Relaxed structures: Hg0.4375Mg0.5625Se/Cd0.8125Mg0.1875S0.1875Se0.8125 on GaSb(001)

Each layer is strained to the substrate's lattice, and an alloy is one quasirandom cell.

Bulk Cd0.8125Mg0.1875S0.1875Se0.8125, strained in its (001) plane (13 Cd, 3 Mg, 3 S and 13 Se atoms), relaxed in r2SCAN+rVV10:
32
Lattice="8.6394 0 0 0 8.6394 0 0 0 11.8157" pbc="T T T"
Cd 0.063 0 0.801
Mg 4.238 0 0.815
Cd 0.068 4.32 0.775
Cd 4.253 4.32 0.756
S 2.212 0 2.198
Se 6.425 0 2.171
S 2.167 4.32 2.23
Se 6.474 4.32 2.216
Cd 2.189 2.155 3.602
Cd 2.189 6.484 3.602
Cd 6.449 2.14 3.721
Cd 6.449 6.499 3.721
Se 0.034 2.144 5.142
Se 0.034 6.495 5.142
Se 4.281 2.147 5.239
Se 4.281 6.494 5.239
Cd 0.002 4.32 6.646
Mg 4.317 4.321 6.611
Cd 0.07 0 6.693
Mg 4.256 0.001 6.67
S 2.228 0 8.066
Se 6.433 0 8.067
Se 2.221 4.32 8.089
Se 6.42 4.32 8.097
Cd 2.186 2.096 9.532
Cd 2.186 6.543 9.532
Cd 6.455 2.147 9.624
Cd 6.455 6.493 9.623
Se 0.033 2.149 11.071
Se 4.286 2.093 11.145
Se 0.033 6.49 11.071
Se 4.286 6.546 11.144

A superlattice of the two layers (20 Cd, 10 Hg, 18 Mg, 5 S and 43 Se atoms), relaxed in r2SCAN:
96
Lattice="8.6394 0 0 0 8.6394 0 0 0 35.4683" pbc="T T T"
Mg 4.315 4.322 0.746
Hg 8.631 4.338 0.806
Mg 4.312 8.637 0.774
Hg 8.627 8.632 0.835
Se 6.388 4.317 2.273
Se 2.239 4.394 2.254
Se 2.233 8.579 2.288
Se 6.39 8.63 2.305
Mg 6.475 2.163 3.684
Mg 6.452 6.463 3.704
Hg 2.216 2.179 3.755
Mg 2.181 6.476 3.758
Se 8.623 6.378 5.088
Se 8.575 2.223 5.164
Se 4.33 6.474 5.179
Se 4.44 2.166 5.258
Mg 4.351 4.338 6.628
Mg 8.625 4.325 6.648
Mg 4.335 8.621 6.602
Hg 8.588 8.598 6.6
Se 2.177 4.319 7.997
Se 2.21 8.638 8.042
Se 6.48 4.401 8.069
Se 6.394 8.566 8.132
Hg 2.193 2.172 9.594
Hg 6.451 2.182 9.574
Hg 2.223 6.466 9.602
Mg 6.463 6.461 9.6
Se 8.594 6.474 11.023
Se 8.634 2.168 11.105
Se 4.415 6.468 11.15
Se 4.324 2.168 11.212
Mg 4.335 4.336 12.59
Hg 8.599 4.351 12.645
Mg 4.336 8.62 12.566
Hg 8.595 8.612 12.627
Se 2.226 8.557 14.031
Se 2.229 4.399 14.058
Se 6.384 8.631 14.139
Se 6.381 4.329 14.162
Hg 2.208 2.152 15.511
Mg 6.47 2.154 15.537
Mg 2.168 6.488 15.551
Mg 6.451 6.488 15.576
Se 0.007 6.486 16.931
Se 8.607 2.16 16.974
Se 4.291 6.544 16.998
Se 4.391 2.103 17.059
Cd 0.055 4.336 18.492
Cd 4.269 4.339 18.477
Cd 0.055 8.632 18.498
Mg 4.241 8.626 18.506
S 2.168 4.323 19.934
S 2.214 8.637 19.888
Se 6.418 8.63 19.887
Se 6.476 4.329 19.962
Cd 2.19 2.152 21.312
Cd 2.191 6.488 21.32
Cd 6.443 2.132 21.442
Cd 6.446 6.508 21.463
Se 0.035 2.141 22.862
Se 0.041 6.499 22.872
Se 4.274 2.143 22.968
Se 4.272 6.497 22.978
Mg 4.311 4.318 24.342
Cd 0.067 0.003 24.426
Mg 4.242 0.003 24.408
Cd 0.003 4.317 24.372
S 2.222 0.001 25.809
Se 6.424 0.001 25.799
Se 2.221 4.32 25.824
Se 6.416 4.32 25.826
Cd 2.185 2.1 27.275
Cd 2.186 6.541 27.276
Cd 6.454 2.148 27.36
Cd 6.454 6.492 27.361
Se 0.031 2.149 28.816
Se 0.031 6.491 28.818
Se 4.286 2.092 28.888
Se 4.286 6.548 28.892
Cd 0.075 4.319 30.341
Cd 4.248 4.318 30.321
Cd 0.063 0.002 30.371
Mg 4.238 0.003 30.374
Se 6.419 0.008 31.741
S 2.218 0.003 31.772
S 2.168 4.316 31.813
Se 6.474 4.313 31.773
Cd 2.19 2.15 33.198
Cd 2.197 6.489 33.184
Cd 6.446 2.149 33.3
Cd 6.437 6.492 33.273
Se 0.025 2.153 34.733
Se 0.018 6.494 34.698
Se 4.287 2.152 34.838
Se 4.293 6.487 34.824
